Relaxed crystal structures

Ag2BiO3 (Pnn2), relaxed in r2SCAN+rVV10:
{"group": "Pnn2", "cell": {"a": 6.002, "b": 6.31, "c": 9.489}, "sites": [["Ag", "4c", 0.0274, 0.2426, 0], ["Ag", "4c", 0.2472, 0.4983, 0.257], ["Bi", "2a", 0, 0, 0.358], ["Bi", "2b", 0, 0.5, 0.646], ["O", "4c", 0.11, 0.7911, 0.5134], ["O", "4c", 0.1743, 0.8151, 0.1991], ["O", "4c", 0.1976, 0.6786, 0.8198]]}

LiBiO2 (Ibam), relaxed in r2SCAN+rVV10:
{"group": "Ibam", "cell": {"a": 5.301, "b": 18.138, "c": 4.658}, "sites": [["Li", "8g", 0, 0.2488, 0.25], ["Bi", "8j", 0.2434, 0.0896, 0], ["O", "8j", 0.153, 0.9167, 0], ["O", "8j", 0.2462, 0.7021, 0]]}
